Relaxed structures from a DFT study of these cases:
- a Ge dangling bond (backed by two Si and one Ge) with added H near the interface of SiO2 on relaxed Si0.75Ge0.25(001)
- a Ge dangling bond (backed by two Si and one Ge) near the interface of SiO2 on relaxed Si0.75Ge0.25(001)

They can include metastable forms and reference structures, such as a clean host or a free molecule. Learned potentials proposed many of the starting structures, and made any amorphous part.

A periodic cell (Ge24H5O72Si112, charge -1), relaxed in r2SCAN:
213
Lattice="10.9898 0 0 0 10.9898 0 0.0872 0.6446 30.3031" pbc="T T T"
H 2.72 8.343 0.03
O 10.644 5.22 0.102
O 10.915 0.372 0.302
O 5.298 9.123 0.417
O 3.498 10.939 0.366
Ge 6.603 1.21 0.546
Ge 1.722 7.319 0.556
Si 4.691 4.712 0.712
Si 6.57 6.27 0.734
Si 0.955 1.535 0.842
Si 9.864 10.197 0.795
Si 9.508 4.362 0.888
Si 5.761 8.238 1.731
Si 2.737 0.39 1.796
Si 5.593 2.911 1.939
Si 2.872 5.7 1.896
Si 0.106 8.501 1.937
Si 8.2 0.209 2.057
Si 10.815 2.966 2.194
Si 8.226 5.67 2.254
Si 4.193 7.127 3.232
Si 1.544 9.822 3.246
Si 4.15 1.593 3.252
Si 1.427 4.345 3.267
Si 9.7 7.144 3.343
Si 6.937 9.669 3.281
Si 9.518 1.554 3.494
Si 6.944 4.16 3.456
Ge 5.511 0.126 4.617
Si 2.788 2.954 4.615
Ge 5.506 5.659 4.641
Ge 0.063 0.139 4.671
Ge 0.092 5.73 4.711
Si 2.825 8.436 4.668
Si 8.335 8.452 4.729
Si 8.263 2.907 4.896
Si 4.142 4.272 6.009
Ge 1.437 1.59 6.068
Si 9.679 4.33 6.11
Ge 6.933 7.043 6.077
Si 4.149 9.789 6.062
Si 9.686 9.78 6.122
Ge 6.857 1.503 6.174
Ge 1.558 7.018 6.183
Si 2.809 0.17 7.447
Si 5.533 8.459 7.433
Si 0.027 2.946 7.46
Si 5.455 2.967 7.483
Si 8.307 5.671 7.48
Si 0.069 8.419 7.457
Si 8.317 11.136 7.476
Si 2.996 5.471 7.645
H 3.993 4.435 8.528
Si 4.125 1.571 8.822
Si 9.655 1.566 8.812
Si 1.375 4.271 8.841
Si 6.918 4.289 8.809
Si 4.183 7.12 8.825
Si 9.642 7.087 8.815
Si 1.429 9.799 8.814
Si 6.928 9.783 8.806
Si 8.309 2.943 10.171
Si 2.794 2.961 10.178
Ge 5.531 5.688 10.18
Ge 10.975 5.654 10.184
Si 8.277 8.446 10.178
Si 2.809 8.457 10.186
Ge 0.052 11.181 10.204
Ge 5.531 11.169 10.179
Si 9.628 9.791 11.549
Ge 1.465 1.609 11.627
Ge 6.941 1.596 11.603
Si 4.143 4.308 11.566
Si 9.631 4.272 11.607
Ge 1.431 7.033 11.569
Ge 6.923 7.072 11.603
Si 4.168 9.793 11.586
Si 10.969 8.4 12.883
Si 0.041 2.969 13.007
Si 5.538 3.018 12.95
Si 2.782 5.615 12.978
Si 8.282 5.658 12.952
Si 5.505 8.43 12.98
Si 2.855 11.178 12.959
Si 8.324 11.162 12.963
Si 1.373 9.779 14.141
Si 4.251 1.606 14.297
Si 9.651 1.599 14.327
Si 9.658 6.989 14.288
Si 4.076 7.053 14.306
Si 6.965 9.752 14.289
Si 1.436 4.279 14.427
Si 6.867 4.41 14.357
Si 8.276 3.022 15.628
Si 2.641 8.421 15.569
Si 8.335 8.381 15.648
Ge 0.07 11.143 15.631
Si 2.818 2.834 15.745
Ge 5.674 11.181 15.661
Ge 0.065 5.733 15.814
Ge 5.458 5.818 15.791
Ge 3.742 10.153 16.705
Si 2.002 0.827 16.839
Si 10.114 9.345 16.85
Si 7.102 1.588 17.007
Si 0.877 7.707 16.974
Si 4.191 4.243 17.078
Si 6.881 7.258 17.139
Ge 9.736 4.149 17.171
H 10.737 3.088 17.645
O 8.343 0.975 17.929
O 7.513 6.135 18.132
O 3.261 5.07 18.205
O 6.305 8.405 18.187
H 3.926 9.758 18.16
Si 5.457 2.634 18.267
O 9.72 9.769 18.408
O 1.83 0.68 18.509
O 1.104 7.602 18.631
O 4.331 1.51 18.694
Si 8.721 5.422 18.927
Si 8.828 10.94 19.074
O 0.85 5.112 19.33
Si 2.886 1.509 19.418
O 2.214 2.959 19.412
Si 2.343 4.534 19.427
O 9.741 6.589 19.451
O 6.072 3.145 19.682
Si 0.352 6.615 19.668
Si 6.449 9.067 19.657
O 7.471 10.311 19.699
O 9.708 0.712 20.22
O 4.998 9.594 20.189
O 8.065 4.739 20.256
Si 6.612 4.215 20.741
O 5.524 5.407 20.846
O 6.979 7.991 20.766
O 3.13 1.059 20.941
O 2.951 4.921 20.867
O 3.781 7.385 20.881
O 0.742 6.932 21.2
Si 4.098 5.893 21.412
Si 4.183 8.862 21.391
Si 10.255 11.302 21.694
O 2.86 9.652 21.853
O 9.945 9.726 21.858
O 0.849 0.486 21.966
Si 2.434 11.2 22.117
O 6.764 3.456 22.151
Si 6.727 8.029 22.371
O 5.253 8.68 22.62
O 9.443 1.133 22.822
Si 0.425 6.648 22.753
O 6.855 6.534 22.945
O 4.038 5.857 23.022
O 10.919 5.151 23.13
O 10.105 7.493 23.139
O 7.821 8.923 23.14
Si 9.43 8.935 23.158
O 2.985 0.603 23.582
O 1.741 6.992 23.64
O 4.994 2.234 23.742
Si 6.346 3.096 23.664
Si 9.06 1.837 24.225
O 7.495 2.166 24.285
Si 3.093 6.33 24.251
O 9.916 3.176 24.371
Si 10.035 4.766 24.44
Si 7.036 5.872 24.412
O 6.194 4.488 24.485
O 9.893 9.583 24.526
Si 3.934 1.396 24.627
O 8.591 5.485 24.553
O 2.773 5.038 25.146
O 3.885 7.41 25.154
O 3.018 2.452 25.428
O 9.361 0.919 25.51
O 6.486 6.947 25.501
O 4.659 11.433 25.729
O 10.832 5.178 25.775
Si 10.064 10.498 25.807
O 0.665 10.677 26.014
Si 3.151 3.868 26.181
Si 5.121 7.523 26.206
O 5.223 9.065 26.686
O 4.605 4.061 26.856
Si 4.494 10.475 27.044
O 9.407 9.805 27.113
O 2.909 10.263 27.289
O 2.157 3.89 27.426
Si 10.573 5.137 27.365
Si 1.432 10.864 27.426
O 4.854 6.599 27.504
O 9.077 5.66 27.705
O 1.36 1.431 27.789
O 10.712 3.616 27.953
Si 5.139 5.076 27.997
O 0.671 6.16 28.012
O 6.71 4.721 28.104
Si 1.175 2.949 28.271
O 5.07 11.1 28.436
O 0.622 10.006 28.53
Si 10.054 9.522 28.571
Si 7.947 5.443 28.842
O 10.088 7.975 28.98
O 4.437 4.911 29.443
Si 0.322 6.969 29.383
O 7.371 6.822 29.51
H 7.403 2.375 29.61
O 9.238 10.33 29.699
O 1.547 3.024 29.829
O 8.557 4.484 30.011
Si 5.069 11.226 30.084

A periodic cell (Ge24H5O72Si112, charge -1), relaxed in r2SCAN:
213
Lattice="10.9898 0 0 0 10.9898 0 0.0872 0.6446 30.3031" pbc="T T T"
H 2.701 8.307 0.016
O 10.583 5.235 0.111
O 10.886 0.355 0.271
O 5.262 9.094 0.405
O 3.472 10.921 0.363
Ge 6.571 1.187 0.538
Ge 1.697 7.287 0.541
Si 4.656 4.674 0.672
Si 6.538 6.232 0.696
Si 0.927 1.512 0.824
Si 9.838 10.175 0.761
Si 9.471 4.337 0.886
Si 5.741 8.199 1.706
Si 2.703 0.369 1.788
Si 5.542 2.885 1.919
Si 2.849 5.655 1.867
Si 0.073 8.476 1.907
Si 8.175 0.178 2.03
Si 10.793 2.942 2.181
Si 8.164 5.634 2.245
Si 4.109 1.577 3.249
Si 4.182 7.061 3.203
Si 1.503 9.8 3.218
Si 1.417 4.305 3.253
Si 9.65 7.123 3.301
Si 6.91 9.636 3.252
Si 6.874 4.127 3.44
Si 9.492 1.52 3.465
Ge 0.03 0.112 4.645
Si 2.771 2.94 4.641
Ge 0.015 5.667 4.642
Si 2.83 8.413 4.593
Ge 5.472 11.073 4.574
Ge 5.469 5.62 4.661
Si 8.308 8.429 4.708
Si 8.22 2.878 4.844
Ge 1.432 7.07 6.036
Si 4.127 9.728 6.027
Ge 6.829 1.465 6.12
Ge 1.406 1.554 6.054
Si 4.097 4.271 6.085
Si 9.616 4.286 6.074
Ge 6.915 7.02 6.068
Si 9.65 9.765 6.106
Si 10.975 2.926 7.414
Si 2.777 5.664 7.438
Si 5.512 8.415 7.426
Si 2.789 11.097 7.394
Si 5.474 2.917 7.455
Si 8.282 5.644 7.465
Si 0.033 8.409 7.459
Si 8.283 11.128 7.472
Si 4.12 1.485 8.732
Si 1.352 4.29 8.72
Si 9.632 1.558 8.799
Si 6.909 4.246 8.798
Si 9.631 7.049 8.807
Si 4.13 7.056 8.786
Si 1.433 9.762 8.805
Si 6.908 9.759 8.796
Si 2.556 2.713 9.876
Si 8.308 2.933 10.179
Ge 11.007 5.64 10.179
Ge 5.56 5.706 10.159
Si 2.816 8.428 10.186
Si 8.289 8.443 10.159
Ge 0.028 11.146 10.18
Ge 5.535 11.174 10.179
H 3.521 3.585 10.891
Ge 1.414 1.571 11.608
Ge 6.948 1.594 11.62
Si 9.643 4.273 11.6
Ge 1.442 7.027 11.582
Ge 6.94 7.092 11.594
Si 4.175 9.79 11.578
Si 9.626 9.777 11.557
Si 4.4 4.55 11.867
Si 8.303 5.67 12.943
Si 10.991 8.409 12.893
Si 2.877 11.206 12.936
Si 0.066 2.992 13.001
Si 5.647 3.029 13.048
Si 5.518 8.443 12.978
Si 8.345 11.17 12.972
Si 2.793 5.688 13.056
Si 1.403 9.806 14.141
Si 4.266 1.626 14.299
Si 9.681 1.62 14.332
Si 9.675 6.998 14.292
Si 6.982 9.761 14.291
Si 1.455 4.29 14.441
Si 6.947 4.435 14.413
Si 4.099 7.109 14.351
Si 2.671 8.478 15.604
Ge 0.098 11.164 15.634
Si 8.349 3.054 15.675
Si 8.353 8.392 15.651
Ge 5.695 11.2 15.66
Si 2.845 2.859 15.753
Ge 0.084 5.75 15.833
Ge 5.488 5.841 15.808
Ge 3.768 10.204 16.736
Si 10.131 9.364 16.845
Si 2.02 0.861 16.851
Si 7.124 1.606 17.002
Si 0.897 7.737 16.979
Si 4.217 4.268 17.091
Ge 9.797 4.161 17.231
Si 6.911 7.268 17.156
H 10.819 3.122 17.708
O 8.355 0.98 17.927
O 7.554 6.146 18.143
O 3.277 5.087 18.214
O 6.331 8.416 18.199
H 3.96 9.814 18.191
Si 5.486 2.658 18.27
O 9.734 9.778 18.404
O 1.847 0.708 18.52
O 1.125 7.641 18.637
O 4.348 1.556 18.723
Si 8.758 5.45 18.961
Si 8.844 10.95 19.071
O 0.871 5.154 19.344
Si 2.897 1.541 19.431
O 2.21 2.983 19.423
Si 2.357 4.558 19.437
O 9.765 6.63 19.478
O 6.144 3.165 19.666
Si 0.379 6.658 19.68
Si 6.472 9.08 19.668
O 7.493 10.324 19.71
O 9.732 0.726 20.208
O 5.02 9.606 20.197
O 8.098 4.778 20.295
Si 6.643 4.229 20.75
O 5.541 5.408 20.848
O 6.997 8.003 20.778
O 2.969 4.931 20.878
O 3.807 7.391 20.886
O 3.132 1.08 20.953
O 0.776 6.977 21.21
Si 4.12 5.899 21.419
Si 4.201 8.871 21.394
Si 10.261 11.299 21.682
O 2.872 9.658 21.84
O 9.938 9.722 21.825
O 0.853 0.476 21.972
Si 2.44 11.202 22.116
O 6.771 3.454 22.154
Si 6.739 8.039 22.381
O 5.266 8.694 22.628
O 9.437 1.12 22.807
Si 0.452 6.675 22.758
O 6.858 6.54 22.948
O 4.056 5.861 23.029
O 10.952 5.175 23.123
O 10.127 7.51 23.149
Si 9.444 8.947 23.144
O 7.835 8.924 23.156
O 2.995 0.593 23.581
O 1.765 7.019 23.647
Si 6.356 3.094 23.668
O 4.999 2.239 23.753
Si 9.068 1.841 24.204
O 7.5 2.155 24.283
O 9.916 3.187 24.304
Si 3.107 6.336 24.254
Si 10.052 4.772 24.416
Si 7.056 5.875 24.41
O 6.22 4.488 24.488
O 8.615 5.501 24.536
O 9.928 9.631 24.487
Si 3.933 1.394 24.627
O 2.759 5.042 25.138
O 3.908 7.403 25.163
O 3 2.45 25.409
O 9.396 0.95 25.502
O 6.511 6.945 25.506
O 4.649 11.431 25.736
O 10.84 5.145 25.768
Si 10.088 10.521 25.785
O 0.688 10.688 26.006
Si 3.141 3.864 26.162
Si 5.145 7.517 26.21
O 5.248 9.06 26.686
O 4.604 4.056 26.814
Si 4.496 10.458 27.041
O 9.417 9.81 27.074
O 2.915 10.21 27.282
O 2.164 3.878 27.421
Si 10.57 5.087 27.354
Si 1.45 10.842 27.423
O 4.877 6.587 27.504
O 9.07 5.602 27.689
O 1.419 1.406 27.802
O 10.717 3.56 27.928
Si 5.136 5.05 27.973
O 0.658 6.104 28.024
O 6.701 4.674 28.089
Si 1.191 2.924 28.263
O 5.054 11.09 28.436
Si 10.049 9.508 28.533
O 0.618 9.992 28.516
Si 7.939 5.395 28.825
O 10.078 7.956 28.919
O 4.41 4.867 29.404
Si 0.292 6.945 29.369
O 7.366 6.778 29.486
H 7.356 2.353 29.595
O 9.222 10.303 29.663
O 1.536 3.015 29.827
O 8.544 4.439 29.999
Si 5.043 11.204 30.083

A periodic cell (Ge24H5O72Si112, charge -1), relaxed in r2SCAN:
213
Lattice="10.9898 0 0 0 10.9898 0 0.0872 0.6446 30.3031" pbc="T T T"
H 2.758 8.342 0.029
O 10.719 5.178 0.064
O 10.924 0.386 0.297
O 3.521 10.981 0.329
O 5.279 9.129 0.443
Ge 6.633 1.2 0.54
Ge 1.758 7.32 0.555
Si 4.722 4.704 0.718
Si 6.585 6.277 0.722
Si 0.96 1.558 0.826
Si 9.884 10.203 0.797
Si 9.549 4.374 0.86
Si 5.767 8.233 1.741
Si 2.76 0.442 1.755
Si 5.641 2.907 1.935
Si 2.904 5.701 1.899
Si 0.142 8.517 1.926
Si 8.219 0.206 2.067
Si 10.826 2.973 2.2
Si 8.269 5.687 2.211
Si 4.169 1.616 3.248
Si 1.574 9.882 3.199
Si 1.458 4.342 3.269
Si 4.219 7.108 3.261
Si 9.716 7.164 3.32
Si 6.949 9.665 3.286
Si 7.022 4.155 3.41
Si 9.534 1.556 3.501
Ge 5.503 0.121 4.613
Si 2.811 2.96 4.646
Ge 5.566 5.624 4.631
Si 2.858 8.498 4.614
Ge 0.08 0.136 4.655
Ge 0.063 5.702 4.674
Si 8.35 8.446 4.731
Si 8.287 2.918 4.886
Si 4.19 4.271 6.036
Ge 1.416 7.195 6.013
Ge 6.872 1.5 6.139
Ge 1.443 1.584 6.069
Si 9.69 4.325 6.132
Ge 6.948 7.04 6.08
Si 4.157 9.786 6.082
Si 9.681 9.796 6.121
Si 3.416 6.288 6.83
Si 2.809 0.171 7.446
Si 5.551 8.454 7.438
Si 8.329 0.165 7.474
Si 0.031 2.923 7.463
Si 5.484 2.916 7.466
Si 8.31 5.665 7.48
Si 11.006 8.442 7.497
H 2.162 5.143 8.154
Si 4.126 1.559 8.831
Si 9.653 1.565 8.815
Si 6.917 4.269 8.801
Si 4.206 7.138 8.826
Si 9.632 7.058 8.839
Si 1.44 9.787 8.823
Si 6.948 9.796 8.793
Si 1.313 4.187 8.949
Si 2.79 2.903 10.227
Si 8.294 2.928 10.183
Ge 10.94 5.629 10.241
Ge 5.497 5.651 10.165
Si 2.801 8.418 10.202
Si 8.266 8.437 10.176
Ge 0.035 11.154 10.204
Ge 5.534 11.156 10.184
Ge 1.432 1.568 11.649
Ge 6.929 1.58 11.615
Si 4.128 4.286 11.582
Si 9.59 4.257 11.639
Ge 1.414 7.016 11.59
Ge 6.89 7.058 11.584
Si 4.156 9.777 11.583
Si 9.614 9.768 11.56
Si 10.951 8.384 12.9
Si 5.529 2.999 12.966
Si 11.009 2.955 13.02
Si 2.766 5.6 12.989
Si 8.241 5.648 12.962
Si 5.481 8.41 12.979
Si 8.312 11.144 12.97
Si 2.847 11.157 12.968
Si 1.362 9.762 14.152
Si 4.237 1.587 14.309
Si 9.637 1.579 14.34
Si 4.061 7.037 14.316
Si 9.631 6.974 14.294
Si 6.949 9.73 14.29
Si 1.421 4.26 14.436
Si 6.844 4.397 14.377
Si 8.261 3.006 15.636
Si 2.626 8.402 15.577
Ge 0.059 11.125 15.642
Si 8.317 8.367 15.656
Ge 5.662 11.159 15.667
Si 2.805 2.816 15.755
Ge 11.032 5.716 15.814
Ge 5.439 5.803 15.805
Ge 3.729 10.133 16.714
Si 1.991 0.807 16.852
Si 10.099 9.328 16.858
Si 7.091 1.568 17.014
Si 0.859 7.688 16.975
Si 4.175 4.227 17.087
Si 6.864 7.247 17.147
Ge 9.722 4.131 17.177
H 10.724 3.071 17.652
O 8.336 0.966 17.939
O 7.498 6.122 18.136
O 3.244 5.052 18.212
O 6.293 8.396 18.196
H 3.916 9.735 18.168
Si 5.445 2.616 18.272
O 9.711 9.758 18.415
O 1.818 0.663 18.522
O 1.093 7.582 18.63
O 4.317 1.494 18.701
Si 8.709 5.41 18.929
Si 8.822 10.93 19.084
O 0.833 5.094 19.336
Si 2.875 1.494 19.429
O 2.201 2.942 19.426
Si 2.327 4.518 19.435
O 9.728 6.577 19.45
O 6.068 3.125 19.684
Si 0.339 6.599 19.669
Si 6.442 9.06 19.665
O 7.464 10.303 19.706
O 9.702 0.698 20.232
O 4.992 9.59 20.198
O 8.057 4.725 20.258
Si 6.604 4.199 20.741
O 5.514 5.39 20.839
O 6.972 7.982 20.771
O 2.937 4.913 20.871
O 3.778 7.375 20.87
O 3.123 1.043 20.951
O 0.73 6.921 21.199
Si 4.092 5.883 21.405
Si 4.176 8.85 21.393
Si 10.248 11.291 21.708
O 2.85 9.634 21.857
O 9.935 9.716 21.874
O 0.844 0.47 21.977
Si 2.427 11.182 22.126
O 6.761 3.443 22.152
Si 6.719 8.016 22.376
O 5.244 8.665 22.624
Si 0.408 6.622 22.749
O 9.444 1.13 22.834
O 6.848 6.517 22.941
O 4.037 5.857 23.014
O 10.889 5.125 23.107
O 10.093 7.473 23.14
O 7.811 8.906 23.15
Si 9.421 8.916 23.169
O 2.983 0.581 23.591
O 1.724 6.953 23.64
O 4.994 2.21 23.733
Si 6.34 3.082 23.663
Si 9.06 1.826 24.243
Si 3.086 6.309 24.246
O 7.497 2.169 24.293
O 9.926 3.157 24.409
Si 10.023 4.752 24.433
Si 7.018 5.853 24.408
O 6.166 4.475 24.479
O 8.569 5.45 24.548
O 9.887 9.554 24.541
Si 3.943 1.372 24.628
O 2.795 5.002 25.13
O 3.865 7.394 25.154
O 3.033 2.422 25.444
O 9.344 0.89 25.519
O 6.469 6.932 25.494
O 10.83 5.214 25.746
O 4.684 11.411 25.72
Si 10.059 10.475 25.817
O 0.661 10.667 26.015
Si 3.166 3.846 26.182
Si 5.104 7.505 26.203
O 5.203 9.044 26.689
O 4.615 4.033 26.868
Si 4.503 10.467 27.044
O 9.415 9.778 27.127
Si 10.579 5.178 27.337
O 2.913 10.302 27.294
O 2.159 3.891 27.413
Si 1.425 10.877 27.426
O 4.842 6.577 27.498
O 9.084 5.703 27.685
O 1.313 1.444 27.779
O 10.705 3.654 27.92
Si 5.151 5.06 27.998
O 0.685 6.201 27.971
O 6.728 4.727 28.088
Si 1.155 2.968 28.251
O 5.103 11.079 28.431
O 0.633 10.005 28.534
Si 10.066 9.516 28.587
Si 7.961 5.463 28.823
O 10.108 7.975 29.024
Si 0.362 6.97 29.373
O 4.464 4.898 29.451
O 7.368 6.835 29.491
H 7.442 2.372 29.613
O 9.248 10.338 29.704
O 1.521 3.054 29.809
O 8.586 4.507 29.987
Si 5.091 11.225 30.077

A periodic cell (Ge24H5O72Si112, charge -1), relaxed in r2SCAN:
213
Lattice="10.9898 0 0 0 10.9898 0 0.0872 0.6446 30.3031" pbc="T T T"
H 2.74 8.359 0.019
O 10.666 5.236 0.105
O 10.919 0.403 0.288
O 5.29 9.148 0.424
O 3.516 10.987 0.36
Ge 6.617 1.23 0.543
Ge 1.738 7.34 0.545
Si 4.702 4.726 0.706
Si 6.575 6.29 0.716
Si 0.957 1.568 0.825
Si 9.874 10.224 0.785
Si 9.518 4.384 0.881
Si 5.78 8.257 1.722
Si 2.746 0.446 1.78
Si 5.605 2.931 1.938
Si 2.885 5.72 1.888
Si 0.122 8.529 1.917
Si 8.214 0.233 2.055
Si 10.825 2.99 2.191
Si 8.226 5.691 2.238
Si 4.223 7.132 3.226
Si 1.549 9.879 3.208
Si 4.153 1.637 3.263
Si 1.449 4.36 3.266
Si 9.697 7.179 3.311
Si 6.948 9.691 3.275
Si 9.533 1.579 3.493
Si 6.954 4.181 3.454
Ge 5.511 0.147 4.606
Si 2.876 8.524 4.599
Ge 0.075 0.167 4.671
Si 2.802 2.994 4.659
Ge 0.065 5.731 4.666
Ge 5.535 5.676 4.66
Si 8.348 8.474 4.719
Si 8.282 2.936 4.894
Ge 1.475 7.186 6.002
Ge 6.877 1.508 6.145
Ge 1.449 1.609 6.078
Si 4.166 4.318 6.065
Si 9.7 4.345 6.122
Ge 6.962 7.065 6.08
Si 4.171 9.813 6.079
Si 9.681 9.809 6.116
Si 2.894 5.824 7.323
Si 10.983 2.906 7.445
Si 5.551 8.459 7.44
Si 2.818 0.186 7.459
Si 5.5 2.947 7.468
Si 8.314 5.681 7.486
Si 0.063 8.461 7.463
Si 8.294 11.128 7.498
H 1.929 5.01 8.14
Si 4.157 1.575 8.831
Si 9.645 1.56 8.814
Si 6.929 4.279 8.814
Si 4.186 7.107 8.796
Si 9.65 7.106 8.806
Si 1.454 9.794 8.826
Si 6.924 9.768 8.82
Si 0.834 3.682 9.444
Si 2.839 2.891 10.239
Si 8.316 2.942 10.177
Ge 5.515 5.663 10.163
Ge 10.93 5.694 10.234
Si 2.821 8.431 10.186
Si 8.283 8.441 10.174
Ge 0.056 11.171 10.202
Ge 5.538 11.159 10.191
Ge 6.951 1.59 11.609
Si 4.156 4.285 11.585
Si 9.618 4.268 11.619
Ge 1.444 7.025 11.583
Ge 6.918 7.055 11.59
Si 4.178 9.764 11.592
Si 9.641 9.77 11.555
Ge 1.487 1.547 11.661
Si 10.969 8.374 12.893
Si 0.048 2.956 12.976
Si 5.544 2.993 12.969
Si 2.78 5.59 12.983
Si 8.238 5.623 12.963
Si 5.51 8.407 12.972
Si 2.872 11.104 12.993
Si 8.336 11.148 12.962
Si 1.375 9.734 14.164
Si 4.254 1.567 14.304
Si 9.669 1.588 14.321
Si 4.08 7.03 14.304
Si 9.639 6.959 14.279
Si 6.976 9.73 14.283
Si 1.431 4.246 14.425
Si 6.849 4.388 14.391
Si 8.284 3 15.627
Si 2.644 8.383 15.582
Si 8.342 8.362 15.648
Ge 0.074 11.121 15.63
Si 2.821 2.807 15.741
Ge 5.683 11.152 15.664
Ge 0.056 5.709 15.8
Ge 5.446 5.799 15.807
Ge 3.747 10.123 16.706
Si 2.007 0.799 16.837
Si 10.122 9.324 16.854
Si 7.109 1.566 17.005
Si 0.878 7.675 16.974
Si 4.181 4.223 17.082
Si 6.881 7.243 17.137
Ge 9.739 4.128 17.17
H 10.743 3.072 17.651
O 8.349 0.965 17.937
O 7.513 6.119 18.13
O 3.24 5.04 18.208
O 6.313 8.394 18.187
H 3.929 9.734 18.163
Si 5.458 2.617 18.261
O 9.729 9.756 18.411
O 1.835 0.657 18.509
O 1.107 7.564 18.63
O 4.333 1.493 18.689
Si 8.722 5.404 18.922
Si 8.837 10.927 19.077
Si 2.891 1.486 19.418
O 2.211 2.931 19.434
Si 2.334 4.507 19.438
O 0.837 5.08 19.353
O 9.738 6.572 19.453
O 6.073 3.123 19.681
Si 0.348 6.59 19.671
Si 6.458 9.056 19.656
O 7.482 10.298 19.705
O 9.717 0.7 20.224
O 5.007 9.585 20.191
O 8.067 4.72 20.251
Si 6.613 4.199 20.733
O 5.527 5.393 20.836
O 6.985 7.977 20.765
O 3.143 1.03 20.939
O 2.951 4.908 20.871
O 3.786 7.373 20.868
O 0.739 6.926 21.2
Si 4.103 5.882 21.401
Si 4.189 8.848 21.387
Si 10.263 11.293 21.698
O 2.865 9.632 21.858
O 9.949 9.719 21.865
O 0.858 0.472 21.97
O 6.767 3.451 22.149
Si 2.442 11.181 22.117
Si 6.732 8.016 22.368
O 5.256 8.663 22.618
O 9.457 1.131 22.826
Si 0.425 6.638 22.751
O 6.861 6.521 22.942
O 4.049 5.859 23.013
O 10.913 5.141 23.122
O 10.11 7.485 23.149
O 7.823 8.91 23.142
Si 9.432 8.925 23.162
O 2.993 0.588 23.583
O 1.742 6.976 23.637
O 4.997 2.227 23.738
Si 6.35 3.09 23.66
Si 9.066 1.835 24.227
Si 3.101 6.324 24.24
O 7.5 2.163 24.282
O 9.922 3.172 24.388
Si 10.036 4.764 24.437
Si 7.035 5.864 24.41
O 6.192 4.48 24.485
O 9.89 9.575 24.532
Si 3.942 1.385 24.623
O 8.589 5.475 24.558
O 2.796 5.025 25.133
O 3.883 7.408 25.15
O 3.027 2.438 25.432
O 9.36 0.915 25.514
O 6.483 6.942 25.497
O 4.673 11.426 25.724
O 10.84 5.196 25.764
Si 10.065 10.496 25.806
O 0.667 10.678 26.013
Si 3.162 3.859 26.173
Si 5.118 7.52 26.2
O 5.217 9.059 26.693
O 4.611 4.045 26.862
Si 4.5 10.477 27.043
O 9.411 9.803 27.115
O 2.913 10.284 27.294
O 2.156 3.9 27.408
Si 10.578 5.158 27.351
Si 1.432 10.876 27.424
O 4.851 6.592 27.497
O 9.082 5.683 27.693
O 1.347 1.443 27.786
O 10.71 3.636 27.941
Si 5.145 5.072 27.992
O 0.674 6.18 28.005
O 6.719 4.728 28.099
Si 1.171 2.966 28.255
O 5.082 11.106 28.433
O 0.627 10.017 28.532
Si 10.058 9.534 28.573
Si 7.955 5.459 28.829
O 10.092 7.99 28.996
O 4.449 4.913 29.443
Si 0.333 6.984 29.38
O 7.374 6.837 29.494
H 7.416 2.404 29.611
O 9.242 10.351 29.695
O 1.546 3.056 29.813
O 8.573 4.507 30
Si 5.08 11.249 30.078
